Relaxed surfaces of CsAgZrTe2S (P21/m)

Miller indices refer to the conventional cell with roughly a = 9.2 Å, b = 4.1 Å, c = 10.6 Å, beta = 113.9°. A slab's termination, or an adsorbate's site, needn't be the most stable one. Unless it was free, the lattice is the bulk crystal's, which may come from another functional.

A (21-1) slab (8 Ag, 8 Cs, 8 S, 16 Te and 8 Zr atoms), relaxed in r2SCAN+rVV10 with the first 24 atoms held:
48
Lattice="11.3969 0 0 -4.9981 10.4839 0 0 0 27.2867" pbc="T T F"
Ag 6.732 3.527 11.24
Te 8.493 5.735 11.473
Te 4.17 4.357 11.848
S 3.756 8.293 11.827
Cs 0.837 6.23 12.041
Zr 5.853 6.772 11.962
Cs 3.557 0.641 12.196
Zr 9.937 0.099 12.275
Te 0.224 2.514 12.389
S 7.036 9.062 12.41
Te 7.297 1.136 12.764
Ag 9.058 3.344 12.997
Ag 8.197 5.818 14.289
Te -1.439 8.025 14.522
S 10.219 0.099 14.876
Te 5.634 6.647 14.897
Zr -4.079 9.062 15.011
Cs 2.301 8.52 15.091
Cs 5.021 2.931 15.246
Zr 0.005 2.389 15.325
Te 1.688 4.805 15.439
S 2.102 0.868 15.46
Te 8.762 3.426 15.814
Ag -0.874 5.634 16.047
Te 6.873 3.436 8.33
S 2.567 6.139 8.428
Ag 5.125 1.336 8.712
Te 2.609 2.288 8.732
Cs -0.689 3.963 8.72
Cs -2.98 8.919 8.896
Zr 4.314 4.492 9.056
Te 10.088 0.197 9.259
Te 0.823 9.201 9.28
S 5.67 6.84 9.406
Zr 3.544 8.241 9.404
Ag 7.555 0.98 9.968
Ag -1.697 8.182 17.319
Zr 2.315 0.92 17.882
S 0.189 2.321 17.88
Te -4.23 8.965 18.028
Te 0.037 10.444 18.006
Zr 1.544 4.669 18.23
Cs 8.838 0.242 18.391
Cs 6.547 5.198 18.567
Te 3.249 6.873 18.555
Ag 0.733 7.825 18.575
S 3.291 3.023 18.859
Te -1.015 5.725 18.957

A (21-1) slab (8 Ag, 8 Cs, 8 S, 16 Te and 8 Zr atoms), relaxed in r2SCAN+rVV10:
48
Lattice="11.3969 0 0 -4.9981 10.4839 0 0 0 28.424" pbc="T T F"
Cs 5.404 4.062 7.969
Te -1.867 4.314 8.032
S 2.502 2.396 8.351
Te 2.092 6.502 8.524
Zr 0.831 4.053 8.733
Ag -0.745 6.547 9.255
Te 5.465 0.973 10.334
Ag -1.317 9.4 10.705
Cs 9.223 1.61 10.865
Zr 2.843 2.011 10.903
Te -3.857 10.283 10.912
S 0.856 3.773 11.114
Cs 7.035 6.509 11.065
S 4.126 4.509 11.4
Zr 2.146 6.115 11.516
Te 3.716 8.476 11.499
Te -0.682 7.006 11.923
Ag 1.152 9.223 12.112
Ag 5.293 1.242 13.195
Te 7.06 3.391 13.504
Te 2.761 2.07 13.911
Zr 4.418 4.416 13.953
S 2.291 5.996 14.016
Cs -0.604 3.863 14.17
Cs -2.93 8.911 14.254
S 5.572 6.778 14.408
Te 10.101 0.22 14.513
Zr 3.446 8.358 14.471
Te 0.803 9.384 14.92
Ag 7.569 1.048 15.229
Ag 6.712 3.552 16.312
Te 8.545 5.768 16.501
Te 4.147 4.299 16.925
Zr 5.717 6.659 16.908
S 3.737 8.266 17.024
S 7.007 9.001 17.31
Cs 0.828 6.265 17.359
Zr 10.019 0.279 17.521
Te 0.323 2.491 17.512
Cs 3.638 0.68 17.559
Ag 9.18 3.374 17.719
Te 7.396 1.317 18.09
Ag -2.788 6.228 19.169
Zr 7.032 8.721 19.691
Te 5.771 6.272 19.899
S 5.361 10.378 20.073
Te -1.667 8.46 20.392
Cs 2.46 8.712 20.455

A (11-1) slab (6 Ag, 6 Cs, 6 S, 12 Te and 6 Zr atoms), relaxed in r2SCAN+rVV10:
36
Lattice="10.0391 0 0 4.4375 9.9253 0 0 0 27.4861" pbc="T T F"
Te 8.674 2.524 8.232
Te 8.719 7.569 8.19
Cs 5.398 6.077 8.85
Ag 9.258 5.102 9.118
S 12.333 8.042 9.706
Zr 7.778 0.495 9.905
Cs 2.255 1.846 10.362
S 5.496 0.572 10.629
Zr 9.884 7.815 10.677
Ag 8.396 3.323 11.117
Te 10.595 5.169 11.571
Te 7.125 8.176 11.77
Te 5.795 3.935 12.019
Te 9.083 0.868 12.294
Ag 8.003 5.711 12.732
Cs 3.615 6.963 12.779
Zr 6.178 1.284 13.151
S 10.564 8.616 13.355
S 3.913 1.309 14.131
Zr 8.299 8.641 14.335
Cs 10.862 2.962 14.708
Ag 6.474 4.214 14.754
Te 5.394 9.057 15.192
Te 8.682 5.99 15.467
Te 7.352 1.749 15.716
Te 3.881 4.756 15.915
Ag 6.081 6.602 16.369
Zr 4.592 2.11 16.809
S 8.981 9.354 16.857
Cs 12.221 8.079 17.124
Zr 6.698 9.431 17.581
S 2.143 1.883 17.78
Ag 5.219 4.823 18.368
Cs 9.079 3.848 18.636
Te 5.758 2.356 19.296
Te 5.802 7.401 19.254

A (10-1) slab (4 Ag, 4 Cs, 4 S, 8 Te and 4 Zr atoms), relaxed in r2SCAN+rVV10:
24
Lattice="4.0855 0 0 0 10.8721 0 0 0 32.8415" pbc="T T F"
Cs 3.064 2.933 8.557
Te 1.021 0.323 10.087
Te 1.021 4.967 10.71
S 3.064 8.045 11.193
Ag 1.021 2.36 11.99
Zr 3.064 10.442 12.087
Zr 1.021 7.202 12.531
Ag 3.064 4.377 12.596
S 1.021 9.611 13.469
Te 3.064 1.818 13.896
Te 3.064 6.375 14.509
Cs 1.021 3.845 16.421
Cs 3.064 9.704 16.421
Te 1.021 7.174 18.333
Te 1.021 0.859 18.946
S 3.064 3.938 19.373
Ag 1.021 9.172 20.246
Zr 3.064 6.347 20.31
Zr 1.021 3.107 20.754
Ag 3.064 0.317 20.852
S 1.021 5.505 21.648
Te 3.064 8.582 22.132
Te 3.064 2.354 22.755
Cs 1.021 10.616 24.284

A (011) slab (6 Ag, 6 Cs, 6 S, 12 Te and 6 Zr atoms), relaxed in r2SCAN+rVV10 with the first 12 atoms held:
36
Lattice="9.1702 0 0 -4.3122 10.5496 0 0 0 28.627" pbc="T T F"
Te -2.793 9.039 12.904
S 0.947 9.053 12.909
Ag 6.81 3.935 12.975
Te -0.02 5.502 13.633
Zr 5.534 0.882 13.908
Cs 3.522 6.952 14.243
Cs 1.336 2.015 14.384
Zr -0.676 8.086 14.719
Te 4.878 3.466 14.994
Ag -1.952 5.032 15.652
S -0.401 10.464 15.718
Te 3.338 10.478 15.723
Te 7.453 2.682 8.274
S 4.516 0.439 9.183
Ag -2.071 5.096 9.468
Te -0.493 7.398 9.452
Cs 3.304 8.96 9.539
Zr 5.618 2.345 10.298
Cs 1.267 3.788 10.3
Te 4.827 5.014 11.057
Zr -0.624 9.683 11.159
Ag -1.874 6.628 11.837
Te 7.683 1.438 12.068
S 3.8 1.503 12.172
S 1.058 7.465 16.455
Te -2.825 7.53 16.559
Ag 6.732 2.339 16.79
Zr 1.17 9.834 17.468
Te 0.031 3.954 17.57
Cs 3.591 5.179 18.327
Zr -0.76 6.622 18.329
Cs 1.554 0.008 19.088
Te 5.351 1.569 19.175
Ag 6.929 3.871 19.159
S 0.342 8.529 19.444
Te 6.575 6.286 20.353

A (100) slab (4 Ag, 4 Cs, 4 S, 8 Te and 4 Zr atoms), relaxed in r2SCAN+rVV10:
24
Lattice="4.0855 0 0 0 10.6395 0 0 0 31.9441" pbc="T T F"
Te 1.021 8.689 8.443
Ag 1.021 0.721 8.643
Cs 1.021 5.183 9.845
Te 3.064 1.977 9.861
Zr 3.064 9.69 10.343
S 3.064 7.427 11.625
S 1.021 10.144 11.93
Zr 1.021 7.902 13.206
Cs 3.064 1.843 13.703
Te 1.021 5.07 13.734
Te 3.064 8.908 15.068
Ag 3.064 6.165 15.367
Ag 1.021 4.474 16.577
Te 1.021 1.731 16.876
Te 3.064 5.57 18.21
Cs 1.021 8.796 18.241
Zr 3.064 2.737 18.738
S 3.064 0.496 20.014
S 1.021 3.212 20.319
Zr 1.021 0.949 21.601
Cs 3.064 5.456 22.099
Te 1.021 8.662 22.083
Ag 3.064 9.918 23.301
Te 3.064 1.95 23.501

A (110) slab (6 Ag, 6 Cs, 6 S, 12 Te and 6 Zr atoms), relaxed in r2SCAN+rVV10:
36
Lattice="10.0391 0 0 -3.939 9.8835 0 0 0 27.2833" pbc="T T F"
Te 1.942 7.022 7.391
S 5.509 1.616 8.941
Zr 1.149 9.148 8.962
Ag 0.111 6.372 9.356
Cs 2.398 3.039 9.492
Cs 5.112 7.536 9.521
Te -1.501 8.833 9.593
Te 9.084 1.379 10.493
Ag 8.455 3.957 10.986
S 2.113 8.793 11.141
Zr 6.423 1.539 11.34
Te 5.793 4.348 11.56
Te 0.467 5.556 11.907
Zr -0.292 8.402 12.327
S 3.935 1.074 12.597
Ag -2.129 5.764 13.126
Te -2.989 8.37 13.168
Cs 3.648 6.927 13.598
Cs 0.79 2.294 13.686
Te 7.426 0.851 14.116
Ag 6.567 3.457 14.157
S 0.502 8.147 14.686
Zr 4.729 0.819 14.957
Te 3.97 3.665 15.376
Te -1.355 4.873 15.724
Zr -1.985 7.682 15.943
S 2.324 0.428 16.142
Ag 6.021 5.263 16.297
Te 5.392 7.842 16.791
Te 5.939 0.388 17.69
Cs 9.364 1.685 17.762
Cs 2.039 6.182 17.791
Ag 4.326 2.849 17.928
Zr 3.288 0.072 18.321
S -1.071 7.605 18.342
Te 2.496 2.198 19.892

A (010) slab (6 Ag, 6 Cs, 6 S, 12 Te and 6 Zr atoms), relaxed in r2SCAN+rVV10 with the first 12 atoms held:
36
Lattice="9.1702 0 0 -4.3122 9.7264 0 0 0 26.5937" pbc="T T F"
Zr 5.534 1.385 12.275
Cs 1.336 2.615 12.275
Te 4.878 4.188 12.275
Ag -1.952 5.887 12.275
Te -2.793 8.517 12.275
S 0.947 8.532 12.275
S 3.911 1.194 14.318
Te 7.65 1.209 14.318
Ag 6.81 3.839 14.318
Te -0.02 5.538 14.318
Cs 3.522 7.112 14.318
Zr -0.676 8.341 14.318
Te 5.459 3.692 7.412
Cs 1.271 2.614 7.732
Te -2.876 8.549 8.227
S 0.98 8.654 8.156
Ag -2.288 5.916 8.395
Zr 5.544 1.222 8.702
Cs 3.457 6.97 9.97
Zr -0.786 8.284 10.05
Te -0.096 5.479 10.055
Ag 6.73 3.777 10.214
S 3.768 1.213 10.32
Te 7.765 1.162 10.325
S 1.09 8.513 16.274
Te -2.907 8.564 16.269
Ag -1.872 5.95 16.38
Zr 5.644 1.443 16.544
Te 4.954 4.247 16.539
Cs 1.401 2.756 16.624
Zr -0.686 8.505 17.892
Ag 7.145 3.81 18.198
S 3.878 1.073 18.437
Te 7.734 1.177 18.366
Cs 3.587 7.113 18.861
Te -0.601 6.035 19.182
